Relaxed structures from a DFT study of these cases:
- an O vacancy with added S near the interface of amorphous HfO2 on amorphous In3GaZn2O8
- an O vacancy near the interface of amorphous HfO2 on amorphous In3GaZn2O8

They can include metastable forms and reference structures, such as a clean host or a free molecule. Learned potentials proposed many of the starting structures, and made any amorphous part.

A periodic cell (Ga10Hf40In30O159SZn20, charge +1, net moment 1 μB), relaxed in r2SCAN:
260
Lattice="11 0 0 0 11 0 0 0 26.6804" pbc="T T T"
O 4.34 5.714 0.333
In 1.722 9.255 0.291
O 5.083 10.967 0.496
Ga 0.831 4.082 0.737
O 3.468 8.24 0.724
O 10.491 5.378 0.892
In 9.615 1.829 0.955
Zn 5.073 1.845 1.055
O 0.406 7.765 1.124
O 6.978 5.284 1.438
Zn 6.907 7.389 1.437
O 7.422 9.635 1.484
O 8.855 7.327 1.595
In 9.627 9.369 1.811
O 0.556 2.613 1.891
O 0.709 10.185 1.926
O 1.929 5.024 2.002
In 4.845 9.483 1.966
In 1.837 0.947 2.07
In 3.658 6.471 2.119
Zn 7.237 0.379 2.321
In 8.869 5.245 2.321
O 3.553 2.154 2.365
Ga 0.736 6.447 2.409
O 9.247 0.384 2.468
O 6.373 2.221 2.535
Zn 5.921 4.081 2.47
O 9.108 3.176 2.735
O 5.379 7.583 2.756
O 3.134 10.398 2.952
Zn 3.013 3.761 3.306
O 2.126 7.308 3.308
O 4.582 4.983 3.478
O 5.791 10.662 3.536
O 10.523 5.854 3.658
Zn 4.311 0.892 3.75
In 1.576 9.219 3.764
In 10.965 3.417 3.94
O 10.296 9.051 3.904
Zn 7.749 2.4 3.954
O 0.702 1.282 4.197
O 7.896 5.58 4.224
In 9.978 0.103 4.507
In 5.786 6.536 4.641
In 9.259 7.337 4.671
O 1.852 3.808 4.847
O 8.023 0.646 4.91
O 7.295 8.039 4.864
In 6.649 9.886 5.298
O 3.534 1.376 5.395
O 9.8 3.665 5.633
O 7.063 3.045 5.666
O 3.89 6.853 5.731
Ga 8.083 4.614 5.841
O 1.898 9.138 5.827
In 1.57 1.396 6.149
In 2.626 5.225 6.182
O 6.312 5.443 6.335
O 4.759 9.679 6.356
O 10.765 0.07 6.489
O 9.9 7.928 6.558
Ga 3.422 8.395 6.593
Ga 4.247 0.408 6.786
Zn 5.479 3.535 6.8
In 7.627 1.356 6.923
Zn 0.321 9.175 6.938
O 7.51 10.279 7.156
O 5.565 1.521 7.376
O 1.014 5.563 7.41
O 3.792 4.131 7.466
O 8.788 5.298 7.466
In 10.584 4.01 7.627
O 2.734 0.419 7.815
O 0.86 2.324 7.921
Ga 9.125 7.06 7.934
O 9.094 2.279 8.027
Zn 6.422 6.033 8.116
O 3.001 8.068 8.422
In 10.369 0.56 8.512
O 6.332 4.02 8.738
O 7.524 7.554 8.751
O 0.57 9.726 8.852
Zn 1.395 6.657 8.953
In 7.033 9.683 9.059
O 10.39 6.993 9.285
Zn 5.394 1.265 9.36
Zn 2.14 2.047 9.351
In 2.67 9.973 9.378
In 4.344 4.44 9.484
O 7.257 0.953 9.572
In 8.058 3.332 9.573
O 4.884 10.333 9.63
O 5.321 6.387 9.742
O 9.119 9.942 9.686
O 10.05 4.231 9.788
O 4.027 2.442 9.905
O 2.685 5.606 10.163
Ga 10.557 8.744 10.228
O 10.422 1.176 10.477
In 3.707 7.403 10.558
O 2.341 0.496 10.734
O 1.339 7.858 10.717
Ga 9.777 5.877 10.798
In 6.971 7.071 11.003
O 7.948 5.222 11.116
In 8.511 0.435 11.157
O 1.641 2.971 11.17
O 6.661 9.139 11.172
O 9.126 7.606 11.332
O 8.41 2.563 11.535
In 10.576 3.017 11.562
Ga 5.115 10.117 11.587
Zn 0.742 0.333 11.728
O 3.502 9.113 11.692
In 3.586 1.949 11.925
In 2.038 4.825 12.033
O 10.852 9.628 12.037
O 5.474 0.909 12.243
O 4.034 4.081 12.163
O 10.898 5.245 12.171
Zn 7.579 3.908 12.529
O 5.264 6.84 12.472
In 1.428 8.322 12.758
O 10.876 1.456 13.099
In 9.162 8.726 13.079
O 8.223 10.721 13.091
Ga 4.886 5.232 13.273
O 2.23 6.443 13.513
O 2.709 1.004 13.599
O 5.244 9.886 13.684
O 6.363 4.276 13.826
O 10.721 7.524 13.918
Zn 5.823 8.041 13.94
O 1.317 3.863 13.958
O 7.687 7.708 14.061
Hf 6.36 0.482 14.218
S 9.419 3.754 14.223
Zn 9.71 0.564 14.435
Hf 0.239 5.648 14.407
Zn 3.435 10.324 14.361
Hf 1.268 1.954 14.6
O 2.204 8.816 14.712
O 5.216 2.009 15.091
O 4.342 5.406 15.065
O 10.163 2.707 15.325
O 0.397 0.11 15.443
O 8.068 0.622 15.389
Hf 3.101 7.041 15.441
Zn 8.326 6.839 15.582
O 4.866 8.053 15.665
Hf 5.784 3.958 15.793
O 1.539 5.853 16.026
O 9.964 5.904 16.125
O 2.366 2.378 16.243
O 5.847 10.828 16.172
O 3.08 10.771 16.285
O 7.129 5.401 16.424
O 7.362 2.858 16.546
Hf 9.061 4.005 16.732
Hf 1.323 9.806 16.67
Hf 4.31 1.266 16.854
O 7.604 7.984 17.059
Hf 5.77 9.009 17.198
Hf 7.755 0.967 17.332
O 4.562 3.467 17.317
O 2.462 7.909 17.321
O 10.751 8.317 17.372
O 0.078 4.131 17.624
O 9.447 10.748 17.685
Hf 0.658 6.493 17.774
Hf 1.999 3.376 17.91
O 9.268 2.193 18.174
O 5.893 1.309 18.322
O 8.603 4.795 18.436
Hf 7.012 6.147 18.383
O 5.276 7.439 18.418
Hf 9.007 8.867 18.368
O 4.459 9.947 18.517
O 7.193 10.071 18.518
O 1.273 10.71 18.462
O 3.339 1.927 18.676
O 2.168 5.224 18.764
O 0.893 2.175 19.131
Hf 10.486 0.606 19.236
O 5.923 4.871 19.291
Hf 5.211 3.046 19.449
Hf 3.571 8.198 19.401
Hf 10.106 3.71 19.539
O 8.312 7.259 19.528
O 10.675 5.894 19.558
O 1.452 7.734 19.726
O 10.008 9.531 19.995
Hf 2.496 0.711 20.103
Hf 5.878 10.734 20.052
O 6.824 2.505 20.475
O 4.504 1.075 20.73
O 9.824 1.954 20.703
Hf 1.527 5.805 20.702
O 3.605 6.63 20.686
O 2.693 9.731 20.726
O 8.783 4.497 20.853
O 5.062 9.067 20.901
O 0.628 0.204 21.004
O 4.271 3.722 21.14
O 0.528 3.995 21.072
Hf 9.271 6.383 21.202
Hf 0.683 9.102 21.22
O 7.32 10.695 21.383
O 2.285 1.934 21.733
O 0.09 7.003 21.904
Hf 7.462 3.497 22.017
Hf 0.305 2.127 22.134
O 8.003 7.654 22.111
Hf 4.396 5.521 22.245
O 6.411 5.23 22.372
O 2.259 5.666 22.574
Hf 3.899 9.137 22.613
Hf 4.139 2.166 22.667
Hf 8.189 9.569 22.684
O 1.955 8.579 22.821
O 10.209 9.424 22.794
O 4.179 0.04 23.109
O 8.849 5.433 23.138
O 6.178 2.363 23.246
O 8.902 2.629 23.271
O 4.819 7.381 23.277
O 4.031 4.064 23.622
O 0.599 0.677 23.738
O 0.452 3.254 23.822
Hf 7.24 6.625 23.836
Hf 1.342 6.894 23.877
O 7.261 8.686 24.276
O 8.619 10.953 24.253
Hf 9.736 4.198 24.544
O 3.219 1.848 24.563
Hf 7.512 1.715 24.699
Hf 10.494 10.25 24.72
O 3.751 9.192 24.849
O 6.126 0.2 24.912
O 10.912 5.916 24.912
O 5.734 5.779 24.993
O 2.793 6.311 25.071
O 0.584 8.511 25.246
Hf 4.119 0.116 25.264
Hf 1.184 1.881 25.302
O 8.045 3.528 25.484
O 8.357 6.311 25.536
Hf 3.876 4.291 25.604
Hf 4.477 7.376 25.618
Hf 7.26 9.903 26.103
O 10.843 0.554 26.218
O 10.595 3.108 26.183
O 9.277 9.155 26.218
O 5.316 3.11 26.316
O 2.167 3.516 26.277
Zn 6.766 4.702 26.308
Hf 10.01 7.113 26.368
O 2.383 0.306 26.497
O 7.916 0.97 26.641
O 6.045 8.271 26.558

A periodic cell (Ga10Hf40In30O159SZn20), relaxed in r2SCAN:
260
Lattice="11 0 0 0 11 0 0 0 26.6804" pbc="T T T"
O 7.92 0.949 -0.001
O 4.357 5.711 0.333
In 1.725 9.237 0.273
O 5.057 0.001 0.523
Ga 0.848 4.068 0.744
O 3.473 8.239 0.727
O 10.51 5.374 0.916
In 9.635 1.825 0.96
Zn 5.053 1.874 1.061
O 0.412 7.766 1.132
O 6.999 5.299 1.442
Zn 6.916 7.399 1.44
O 7.429 9.626 1.475
O 8.865 7.327 1.607
In 9.622 9.377 1.806
O 0.574 2.606 1.921
O 0.705 10.187 1.922
In 1.86 0.936 2.004
O 1.944 5.033 1.99
In 4.847 9.489 1.952
In 3.657 6.484 2.103
Zn 7.221 0.423 2.206
In 8.879 5.248 2.342
O 3.548 2.159 2.379
Ga 0.737 6.439 2.409
O 9.233 0.393 2.482
O 6.39 2.267 2.519
Zn 5.913 4.116 2.458
O 9.121 3.183 2.779
O 5.374 7.595 2.76
O 3.121 10.395 2.953
Zn 3.013 3.775 3.301
O 2.123 7.312 3.308
O 4.585 5.005 3.484
O 5.792 10.709 3.495
O 10.519 5.888 3.668
In 1.55 9.22 3.746
Zn 4.274 0.878 3.767
O 10.277 9.082 3.911
Zn 7.714 2.409 3.976
In 10.963 3.408 3.98
O 0.657 1.296 4.258
O 7.904 5.603 4.252
In 9.931 0.124 4.528
In 5.773 6.573 4.652
In 9.242 7.359 4.663
O 1.841 3.901 4.808
O 7.284 8.086 4.815
O 7.999 0.694 4.95
In 6.634 9.934 5.264
O 3.472 1.386 5.389
O 7.063 3.077 5.7
O 9.813 3.719 5.675
O 3.863 6.905 5.729
O 1.824 9.163 5.814
Ga 8.084 4.636 5.877
In 1.522 1.293 6.205
In 2.599 5.275 6.18
O 6.313 5.497 6.343
O 4.724 9.704 6.284
O 10.667 0.085 6.534
O 9.868 7.92 6.554
Ga 3.37 8.451 6.586
Ga 4.214 0.42 6.774
Zn 5.462 3.573 6.815
In 7.59 1.381 7.009
Zn 0.257 9.202 6.973
O 7.449 10.298 7.13
O 5.509 1.553 7.349
O 0.989 5.606 7.407
O 3.778 4.199 7.452
O 8.756 5.296 7.535
In 10.595 4.035 7.678
O 2.692 0.328 7.765
O 0.839 2.319 7.935
Ga 9.071 7.087 7.95
O 9.046 2.345 8.087
Zn 6.344 6.08 8.131
O 2.961 8.121 8.401
In 10.333 0.628 8.59
O 6.257 4.006 8.731
O 7.463 7.625 8.687
O 0.522 9.787 8.858
Zn 1.342 6.718 8.956
In 6.999 9.724 9.049
Zn 5.328 1.335 9.344
O 10.354 7.084 9.277
In 2.601 10.005 9.436
O 7.163 0.876 9.512
Zn 1.957 2.141 9.49
In 4.293 4.456 9.504
In 8.099 3.629 9.561
O 5.276 6.412 9.741
O 9.098 10.015 9.678
O 4.785 10.425 9.665
O 10.16 4.27 9.835
O 3.912 2.456 9.893
O 2.631 5.646 10.116
Ga 10.519 8.822 10.275
O 10.364 1.319 10.546
In 3.668 7.425 10.538
O 2.223 0.547 10.75
O 1.322 7.943 10.692
O 7.999 5.383 10.787
Ga 9.784 5.982 10.799
In 6.974 7.114 11.01
In 8.472 0.521 11.12
O 6.579 9.149 11.101
O 1.525 3.007 11.271
O 9.135 7.73 11.384
O 8.214 2.632 11.454
O 3.464 9.143 11.64
Ga 5.085 10.151 11.576
Zn 0.657 0.483 11.85
In 10.387 3.178 11.806
In 3.451 1.982 11.941
O 4.049 4.133 12.019
In 2.023 4.881 12.015
O 10.862 9.716 12.047
O 10.968 5.412 12.126
O 5.507 1.127 12.265
Zn 6.608 2.831 12.354
O 5.334 6.844 12.48
In 1.441 8.385 12.765
O 8.065 10.784 13.002
O 10.751 1.57 13.2
Ga 4.901 5.224 13.23
In 9.188 8.865 13.151
O 2.314 6.5 13.43
O 2.61 1.024 13.584
O 5.166 9.939 13.569
O 6.206 4.018 13.694
O 1.26 3.938 13.94
O 10.766 7.651 13.945
Zn 5.824 8.09 13.919
S 9.002 4.518 13.999
O 7.694 7.969 14.196
Hf 6.421 0.361 14.298
Hf 0.176 5.733 14.363
Zn 3.366 10.408 14.374
Zn 9.81 0.725 14.745
Hf 1.2 2.092 14.696
O 2.29 8.792 14.712
O 4.359 5.354 15.007
O 5.266 1.888 15.097
Zn 8.283 6.618 15.398
Hf 3.153 7.005 15.405
O 0.505 10.925 15.364
O 8.124 0.358 15.453
O 4.92 8.02 15.643
Hf 5.854 3.888 15.733
O 10.488 2.389 15.759
O 1.572 5.856 15.965
O 2.493 2.409 16.229
O 10.057 5.912 16.195
O 5.85 10.714 16.177
O 3.114 10.755 16.319
O 7.514 2.78 16.396
O 6.957 5.443 16.361
Hf 9.306 3.849 16.454
Hf 1.37 9.74 16.667
Hf 4.373 1.211 16.856
O 7.677 7.881 17.07
Hf 5.865 8.89 17.2
O 4.725 3.388 17.312
O 2.544 7.854 17.333
Hf 7.83 0.919 17.363
O 10.825 8.269 17.381
O 0.151 4.113 17.646
Hf 0.652 6.404 17.702
O 9.528 10.675 17.681
Hf 2.028 3.316 17.927
O 8.655 4.649 18.223
O 5.971 1.257 18.323
O 9.255 2.065 18.301
Hf 7.117 6.014 18.327
Hf 9.062 8.79 18.329
O 5.312 7.361 18.413
O 4.531 9.878 18.532
O 7.261 10.016 18.515
O 1.315 10.662 18.486
O 3.393 1.896 18.681
O 2.212 5.165 18.76
O 0.918 2.12 19.142
Hf 10.512 0.542 19.258
O 6.001 4.818 19.335
Hf 3.606 8.135 19.338
Hf 5.275 3.003 19.436
Hf 10.069 3.664 19.469
O 10.691 5.854 19.54
O 8.368 7.181 19.506
O 1.485 7.697 19.748
O 10.035 9.466 20.008
Hf 5.926 10.68 20.037
Hf 2.532 0.656 20.082
O 6.85 2.438 20.513
O 4.544 1.017 20.729
O 9.854 1.924 20.744
Hf 1.544 5.768 20.665
O 3.636 6.588 20.669
O 2.746 9.682 20.727
O 8.732 4.492 20.755
O 5.13 9.032 20.933
O 0.674 0.163 21.023
O 4.311 3.678 21.135
O 0.512 3.976 21.061
Hf 9.306 6.343 21.156
Hf 0.724 9.057 21.198
O 7.375 10.662 21.378
O 2.329 1.909 21.713
O 0.112 6.969 21.91
Hf 7.503 3.471 22.012
Hf 0.354 2.124 22.095
O 8.043 7.611 22.108
Hf 4.415 5.481 22.206
O 6.426 5.194 22.389
Hf 4.171 2.131 22.647
O 2.28 5.626 22.554
Hf 3.93 9.114 22.582
Hf 8.22 9.527 22.673
O 1.981 8.548 22.827
O 10.232 9.399 22.809
O 4.208 0.014 23.118
O 8.864 5.357 23.106
O 6.202 2.346 23.269
O 8.897 2.601 23.308
O 4.822 7.348 23.287
O 4.049 4.038 23.617
O 0.625 0.654 23.742
O 0.451 3.231 23.826
Hf 7.265 6.581 23.809
Hf 1.362 6.857 23.836
O 7.277 8.643 24.274
O 8.619 10.913 24.28
O 3.228 1.824 24.562
Hf 9.741 4.184 24.551
Hf 7.523 1.703 24.707
Hf 10.517 10.236 24.702
O 6.139 0.176 24.939
O 10.939 5.894 24.915
O 3.756 9.179 24.863
O 5.767 5.77 25.004
O 2.812 6.283 25.066
O 0.594 8.489 25.248
Hf 4.131 0.1 25.261
Hf 1.191 1.875 25.285
O 8.073 3.496 25.534
O 8.4 6.269 25.514
Hf 3.88 4.29 25.587
Hf 4.494 7.36 25.589
Hf 7.292 9.866 26.076
O 10.847 0.554 26.218
O 10.62 3.107 26.206
O 9.3 9.132 26.228
O 5.327 3.122 26.325
O 2.19 3.492 26.292
Zn 6.78 4.688 26.314
Hf 10.038 7.096 26.361
O 2.386 0.292 26.512
O 6.042 8.276 26.566

A periodic cell (Ga10Hf40In30O159SZn20, charge +4), relaxed in r2SCAN:
260
Lattice="11 0 0 0 11 0 0 0 26.6804" pbc="T T T"
In 1.739 9.254 0.297
O 4.379 5.737 0.353
O 5.096 10.995 0.518
O 3.489 8.255 0.742
Ga 0.838 4.082 0.752
In 9.63 1.832 0.944
O 10.513 5.389 0.911
Zn 5.044 1.868 1.068
O 0.427 7.769 1.138
O 6.995 5.295 1.417
Zn 6.91 7.385 1.44
O 7.443 9.648 1.485
O 8.864 7.336 1.592
In 9.625 9.393 1.8
O 0.566 2.614 1.912
O 0.704 10.197 1.933
In 1.859 0.951 2.015
O 1.939 5.033 2.015
In 4.853 9.498 1.968
In 3.653 6.497 2.12
Zn 7.216 0.418 2.234
In 8.874 5.254 2.312
O 3.548 2.166 2.394
Zn 5.899 4.115 2.434
Ga 0.736 6.446 2.425
O 9.239 0.411 2.473
O 6.384 2.258 2.499
O 9.121 3.195 2.736
O 5.389 7.604 2.779
O 3.129 10.408 2.96
Zn 3.003 3.782 3.313
O 2.12 7.313 3.337
O 4.579 5.004 3.483
O 5.789 10.699 3.529
O 10.511 5.869 3.675
In 1.558 9.231 3.738
Zn 4.279 0.893 3.773
Zn 7.741 2.399 3.904
In 10.956 3.414 3.942
O 10.273 9.076 3.906
O 0.688 1.29 4.23
O 7.884 5.625 4.213
In 9.963 0.126 4.495
In 5.758 6.557 4.641
In 9.233 7.362 4.644
O 8.01 0.657 4.904
O 1.828 3.834 4.851
O 7.271 8.047 4.977
In 6.633 9.921 5.282
O 3.528 1.421 5.424
O 7.001 3.067 5.6
O 9.739 3.608 5.62
Ga 8.048 4.62 5.795
O 3.851 6.872 5.763
O 1.858 9.214 5.815
In 1.539 1.369 6.164
In 2.582 5.239 6.193
O 6.27 5.428 6.312
O 4.744 9.716 6.369
O 10.688 0.102 6.516
O 9.892 7.939 6.539
Ga 3.381 8.448 6.551
Ga 4.253 0.456 6.806
In 7.622 1.439 6.85
Zn 5.426 3.549 6.751
Zn 0.268 9.227 6.927
O 7.446 10.377 7.181
O 5.575 1.566 7.42
O 8.758 5.299 7.42
O 0.951 5.496 7.431
O 3.771 4.151 7.468
In 10.483 3.966 7.623
O 2.715 0.445 7.805
O 0.778 2.301 7.944
Ga 9.097 7.047 7.876
O 9.006 2.304 8.074
Zn 6.372 6.023 8.079
O 2.923 8.12 8.382
In 10.285 0.604 8.556
O 7.494 7.537 8.714
O 6.328 4.093 8.802
Zn 1.297 6.604 8.945
O 0.486 9.762 8.868
In 6.947 9.621 8.986
Zn 2.097 2.077 9.325
O 10.317 6.975 9.267
In 2.603 10.015 9.346
Zn 5.383 1.269 9.386
In 4.334 4.409 9.49
O 9.015 9.984 9.643
O 4.887 10.347 9.597
In 7.958 3.3 9.723
O 5.267 6.428 9.704
O 7.219 1.308 9.89
O 3.959 2.413 9.88
O 9.896 4.192 9.871
O 2.651 5.565 10.132
Ga 10.498 8.759 10.224
In 3.599 7.416 10.388
O 10.196 1.265 10.558
O 2.209 0.505 10.698
O 1.278 7.803 10.681
Ga 9.739 5.905 10.777
In 6.934 7.102 10.908
O 6.651 9.159 11.106
In 8.421 0.308 11.216
O 1.595 2.991 11.16
O 7.968 5.329 11.329
O 9.144 7.677 11.335
O 3.479 9.067 11.607
Ga 5.09 10.079 11.591
In 10.56 3.049 11.656
Zn 0.657 0.398 11.786
In 3.522 1.864 11.899
In 2.102 4.794 12.021
O 10.852 9.65 11.991
O 8.288 2.726 12.091
O 4.106 3.992 12.081
O 5.376 0.845 12.236
O 10.754 5.199 12.23
O 5.431 6.721 12.499
In 1.47 8.363 12.7
O 10.792 1.508 13.144
In 9.211 8.752 13.135
O 8.145 10.615 13.119
Ga 5.02 5.084 13.156
Zn 8.199 5.58 13.25
O 2.235 6.418 13.408
O 2.613 0.931 13.548
S 7.732 2.797 13.572
O 5.265 9.816 13.645
O 6.741 4.168 13.738
O 1.282 3.877 13.913
O 7.755 7.411 13.93
O 10.774 7.579 13.903
Zn 5.861 7.992 13.929
Hf 6.349 0.475 14.235
Hf 0.301 5.678 14.29
Zn 3.441 10.339 14.325
O 2.337 8.732 14.625
Zn 9.785 0.662 14.7
Hf 1.225 1.984 14.661
O 4.37 5.259 14.88
O 9.382 5.261 14.986
O 5.169 2.009 15.128
O 8.062 0.483 15.436
Hf 3.149 7.024 15.381
O 0.484 10.911 15.362
O 10.456 2.415 15.595
Zn 8.108 6.697 15.703
O 4.939 7.944 15.661
Hf 5.657 3.946 15.921
O 1.407 6.018 15.966
O 2.462 2.357 16.217
O 5.818 10.795 16.163
O 3.11 10.692 16.267
O 7.401 2.879 16.404
Hf 9.261 3.709 16.488
O 6.702 5.553 16.468
Hf 1.363 9.767 16.703
Hf 4.285 1.185 16.872
O 7.688 8.026 17
Hf 5.804 8.977 17.21
O 2.572 7.876 17.291
Hf 7.75 0.943 17.351
O 4.507 3.517 17.418
O 10.783 8.221 17.361
O 0.175 4.232 17.517
O 9.468 10.766 17.706
Hf 2.05 3.359 17.895
Hf 0.907 6.574 17.924
O 8.787 4.955 17.997
O 9.227 2.233 18.161
O 5.906 1.324 18.296
Hf 7.075 6.07 18.434
Hf 9.062 8.853 18.369
O 5.374 7.443 18.482
O 4.511 9.948 18.522
O 7.216 10.069 18.503
O 1.277 10.73 18.453
O 3.337 1.865 18.673
O 2.27 5.175 18.811
O 0.867 2.233 19.08
Hf 10.498 0.644 19.245
O 6.048 4.765 19.341
Hf 10.127 3.798 19.42
Hf 5.212 2.997 19.515
O 8.363 7.273 19.522
Hf 3.706 8.201 19.491
O 10.749 5.925 19.552
O 1.568 7.707 19.705
O 10.08 9.508 19.979
Hf 2.504 0.711 20.146
Hf 5.924 10.761 20.067
O 6.83 2.389 20.495
O 8.654 4.575 20.577
O 4.511 1.073 20.743
O 9.82 2.036 20.659
O 3.671 6.612 20.743
Hf 1.586 5.773 20.767
O 2.709 9.745 20.751
O 5.088 9.089 20.925
O 0.618 0.235 21.006
O 0.474 4.037 21.065
O 4.287 3.725 21.173
Hf 9.326 6.37 21.176
Hf 0.71 9.109 21.239
O 7.376 10.649 21.372
O 2.283 1.967 21.741
O 0.16 7.012 21.887
Hf 7.559 3.471 21.959
Hf 0.277 2.161 22.133
O 8.069 7.62 22.117
Hf 4.455 5.513 22.309
O 6.461 5.187 22.385
O 2.295 5.639 22.622
Hf 4.158 2.174 22.697
Hf 3.922 9.152 22.659
Hf 8.224 9.536 22.695
O 1.987 8.587 22.844
O 10.248 9.417 22.793
O 8.913 5.335 23.016
O 4.2 0.057 23.128
O 6.231 2.369 23.21
O 8.966 2.602 23.237
O 4.846 7.389 23.297
O 0.597 0.692 23.73
O 4.073 4.053 23.668
O 0.476 3.276 23.828
Hf 7.297 6.579 23.818
Hf 1.384 6.899 23.899
O 7.294 8.64 24.284
O 8.639 10.922 24.257
O 3.224 1.845 24.581
Hf 9.753 4.223 24.554
Hf 7.543 1.7 24.661
Hf 10.526 10.255 24.721
O 6.148 0.197 24.915
O 10.96 5.917 24.919
O 3.778 9.203 24.868
O 5.782 5.798 24.999
O 2.83 6.318 25.101
Hf 4.141 0.128 25.288
Hf 1.192 1.899 25.286
O 0.609 8.511 25.261
O 8.05 3.512 25.441
O 8.458 6.221 25.462
Hf 3.866 4.316 25.639
Hf 4.526 7.384 25.621
Hf 7.292 9.898 26.092
O 10.866 0.561 26.219
O 10.603 3.121 26.192
O 9.302 9.145 26.222
O 2.176 3.508 26.305
Zn 6.769 4.658 26.3
O 5.307 3.14 26.353
Hf 10.049 7.117 26.373
O 2.401 0.306 26.527
O 7.937 0.968 26.634
O 6.064 8.292 26.582
